Relaxed surfaces of FeCo2Ga4 (I4/mmm)

Miller indices refer to the conventional cell with roughly a = 5.7 Å, c = 5.8 Å. A slab's termination, or an adsorbate's site, needn't be the most stable one. Unless it was free, the lattice is the bulk crystal's, which may come from another functional.

A (101) slab (6 Co, 3 Fe and 12 Ga atoms, net moment 0.4 μB), relaxed in r2SCAN with the first 7 atoms held:
21
Lattice="4.9423 0 0 1.6816 4.6474 0 0 0 24.2533" pbc="T T F"
Co 3.209 2.252 11.115
Ga 5.681 2.252 11.115
Ga 4.05 4.575 11.115
Fe 6.521 4.575 11.115
Co 1.528 1.072 13.138
Ga 3.999 1.072 13.138
Ga 2.369 3.396 13.138
Ga 2.215 0.005 6.935
Ga 0.758 2.081 6.935
Fe 3.288 2.307 7.091
Co 6.3 4.42 7.111
Ga 4.058 1.124 9.089
Ga 2.437 3.434 9.089
Co 4.917 3.45 9.094
Co 6.445 4.522 15.093
Fe 3.163 2.219 15.227
Ga 5.642 2.177 15.183
Ga 3.966 4.564 15.183
Co 4.828 3.387 17.098
Ga 4.021 1.026 17.267
Ga 2.333 3.432 17.267

A (110) slab (6 Co, 3 Fe and 12 Ga atoms, net moment 1.9 μB), relaxed in r2SCAN with the first 7 atoms held:
21
Lattice="4.9423 0 0 -1.579 4.6833 0 0 0 24.1759" pbc="T T F"
Fe 0 0 11.084
Ga 2.471 0 11.084
Ga -0.79 2.342 11.084
Ga 0.841 1.171 13.092
Co 3.312 1.171 13.092
Co 0.051 3.512 13.092
Ga 2.522 3.512 13.092
Ga 2.471 0 6.955
Ga -0.79 2.342 6.955
Fe 1.682 2.342 7.132
Ga 0.815 1.135 9.049
Ga 2.548 3.548 9.049
Co 3.299 1.18 9.081
Co 0.064 3.503 9.081
Ga 2.471 0 15.103
Ga -0.79 2.342 15.103
Fe 1.682 2.342 15.087
Co 3.168 1.274 17.075
Co 0.195 3.409 17.075
Ga 0.745 1.037 17.178
Ga 2.619 3.646 17.178

A (112) slab (10 Co, 5 Fe and 20 Ga atoms, net moment 0.9 μB), relaxed in r2SCAN:
35
Lattice="4.9423 0 0 0 8.0287 0 0 0 25.8481" pbc="T T F"
Ga 1.88 2.278 7.093
Co 4.344 1.932 7.39
Ga 3.842 4.12 8.15
Ga 4.144 7.721 8.126
Fe 1.72 0.062 8.193
Ga 0.779 6.006 9.269
Co 3.15 2.016 9.414
Ga 0.675 1.942 9.49
Co 3.191 5.976 9.454
Fe 4.839 4.039 10.545
Ga 2.352 4.021 10.607
Ga 2.401 8.012 10.577
Ga 3.997 2.025 11.745
Ga 4.008 6.038 11.746
Co 1.528 2.004 11.769
Co 1.524 6.028 11.773
Ga 0.687 0.004 12.924
Fe 3.158 0.016 12.924
Ga 0.687 4.018 12.924
Ga 2.319 2.025 14.103
Co 4.788 2.004 14.079
Ga 2.308 6.038 14.102
Co 4.792 6.028 14.075
Ga 3.965 4.021 15.241
Fe 1.477 4.039 15.303
Ga 3.915 8.012 15.271
Ga 0.699 1.942 16.358
Co 3.167 2.016 16.435
Co 3.125 5.976 16.394
Ga 0.595 6.006 16.579
Fe 4.596 0.062 17.655
Ga 2.474 4.12 17.698
Ga 2.172 7.721 17.722
Co 1.973 1.932 18.458
Ga 4.436 2.278 18.755

A (213) slab (14 Co, 7 Fe and 28 Ga atoms, net moment 1 μB), relaxed in r2SCAN with the first 21 atoms held:
49
Lattice="4.9423 0 0 -1.6816 12.2687 0 0 0 25.6329" pbc="T T F"
Ga 2.369 1.341 10.901
Ga -0.943 7.475 10.901
Co 1.528 7.475 10.901
Co 1.528 3.535 11.667
Ga 3.999 3.535 11.667
Ga 0.687 9.669 11.667
Fe 3.158 9.669 11.667
Ga 0.687 5.728 12.433
Co -0.154 11.863 12.433
Ga 2.317 11.863 12.433
Ga 0.687 1.788 13.2
Fe 3.158 1.788 13.2
Co -0.154 7.922 13.2
Ga 2.317 7.922 13.2
Co -0.154 3.981 13.966
Ga 2.317 3.981 13.966
Ga -0.995 10.116 13.966
Ga 2.317 0.041 14.732
Co 4.788 0.041 14.732
Fe 1.476 6.175 14.732
Ga 3.948 6.175 14.732
Ga 1.863 2.957 7.045
Co 4.326 2.67 7.404
Ga 3.78 4.967 7.728
Fe 1.717 0.961 8.534
Ga 0.663 7.121 8.526
Ga 4.139 0.591 8.552
Co 3.106 7.078 8.696
Ga 2.272 9.268 9.297
Co 3.132 3.102 9.381
Ga 0.653 3.04 9.457
Ga -0.901 11.383 10.005
Fe -0.148 5.304 10.086
Ga 2.305 5.286 10.123
Co 1.518 11.366 10.17
Ga 3.991 2.216 15.513
Co 3.115 8.334 15.464
Ga 0.592 8.345 15.653
Ga 0.753 4.34 16.196
Co 3.215 4.413 16.265
Ga 2.143 10.33 16.339
Fe -0.371 10.595 16.281
Co 3.36 0.316 16.938
Ga 2.481 6.736 17.088
Ga 0.821 0.531 17.162
Fe -0.2 2.744 17.828
Ga 2.337 2.388 17.932
Co 2.045 4.725 18.257
Ga -0.438 5.114 18.49
